Relaxed point defects in In7AlSb8 (F-43m)

Each is one defect in a periodic cell, named by the atoms that it adds and removes. Nearby atoms may have rearranged, and its site needn't be the most stable one. Unless it was free, the lattice is the bulk crystal's, which may come from another functional.

Ge in place of one Sb atom (Al8GeIn56Sb63, charge -1), relaxed in r2SCAN+rVV10:
128
Lattice="-12.9466 0 12.9466 0 12.9466 12.9466 -12.9466 12.9466 0" pbc="T T T"
Sb -1.622 1.621 1.622
Sb -4.854 4.86 1.617
Sb -8.088 8.093 1.62
Sb -11.327 11.326 1.618
In -12.958 9.714 3.244
Sb -4.853 1.619 4.857
Sb -8.035 4.909 4.911
Sb -1.623 4.853 4.854
Sb -4.907 8.037 4.899
Sb -11.324 8.091 4.856
Sb -8.091 11.32 4.855
Sb -14.512 11.38 4.929
Sb -11.385 14.509 4.909
In -12.959 6.49 6.487
Al -6.474 6.483 6.473
In -16.19 9.707 6.494
In -9.726 9.724 6.495
In -19.406 12.936 6.488
Al -12.948 12.955 6.494
In -6.482 12.953 6.473
In -16.168 16.168 6.496
In -9.714 16.181 6.465
In -12.943 19.415 6.471
Sb -4.913 4.905 8.03
Sb -8.047 8.039 8.038
Sb -8.088 1.621 8.092
Sb -11.327 4.86 8.088
Sb -14.541 8.12 8.122
Sb -1.622 8.09 8.09
Sb -4.859 11.326 8.086
Sb -17.772 11.357 8.122
Sb -11.417 11.362 8.058
Sb -14.536 14.478 8.069
Sb -8.102 14.563 8.099
Sb -11.333 17.794 8.095
In -12.956 3.247 9.711
In -16.188 6.491 9.705
In -9.726 6.497 9.722
In -19.397 9.707 9.707
In -6.49 9.715 9.712
In -9.741 12.937 9.706
In -19.392 16.169 9.72
In -12.95 16.153 9.708
In -16.18 19.399 9.711
In -13.054 9.825 9.823
In -16.069 12.838 9.832
Sb -11.324 1.621 11.323
Sb -8.091 4.855 11.318
Sb -4.856 8.089 11.323
Ge -14.56 11.326 11.327
Sb -1.617 11.327 11.327
Sb -8.089 17.8 11.333
Sb -14.509 4.927 11.383
Sb -17.77 8.12 11.355
Sb -11.414 8.064 11.355
Sb -20.964 11.382 11.384
Sb -8.056 11.382 11.385
Sb -17.831 14.479 11.362
Sb -11.354 14.535 11.351
Sb -4.911 14.513 11.384
Sb -14.51 17.836 11.386
Sb -11.379 20.981 11.384
In -16.069 9.832 12.838
In -13.064 12.835 12.83
In -12.946 0.004 12.948
In -16.18 3.245 12.933
In -19.407 6.489 12.936
Al -12.948 6.504 12.949
In -22.648 9.713 12.933
In -9.741 9.708 12.939
Al -6.487 12.95 12.944
In -16.188 16.156 12.943
In -9.723 16.171 12.942
Al -12.954 19.419 12.944
In -6.481 6.474 12.951
Al -19.406 12.959 12.953
In -22.654 16.191 12.957
In -16.187 22.656 12.955
Sb -11.392 4.915 14.502
Sb -14.539 8.068 14.483
Sb -17.836 11.366 14.477
Sb -11.359 11.358 14.531
Sb -4.917 11.385 14.508
Sb -20.99 14.512 14.514
Sb -14.543 14.536 14.539
Sb -8.047 14.512 14.517
Sb -11.386 17.852 14.507
Sb -14.516 20.982 14.518
Sb -8.101 8.099 14.563
Sb -17.8 17.799 14.56
In -16.168 6.495 16.168
In -19.394 9.724 16.167
In -12.947 9.708 16.153
In -16.188 12.942 16.156
In -9.725 12.94 16.171
In -22.656 12.957 16.189
In -25.879 16.187 16.185
In -19.427 16.185 16.182
In -12.948 16.168 16.168
In -6.476 16.184 16.18
In -22.659 19.41 16.181
In -16.191 19.424 16.19
In -9.71 19.411 16.179
In -19.413 22.651 16.186
In -16.181 25.878 16.19
Sb -11.331 8.094 17.795
Sb -8.09 11.333 17.802
Sb -14.51 11.381 17.837
Sb -17.8 14.562 17.797
Sb -14.558 17.801 17.801
Sb -11.382 14.509 17.85
Sb -20.986 17.853 17.858
Sb -17.854 20.987 17.862
In -16.181 9.712 19.4
Al -12.956 12.949 19.412
In -16.19 16.189 19.424
In -9.712 16.181 19.41
Al -19.427 19.425 19.422
In -22.653 22.652 19.423
Sb -11.385 11.386 20.975
Sb -14.516 14.515 20.985
Sb -17.859 17.862 20.984
Sb -20.985 20.989 20.994
In -16.188 12.955 22.655
In -19.414 16.185 22.651
In -22.656 19.421 22.654
In -25.88 22.654 22.653
In -22.648 25.879 22.657
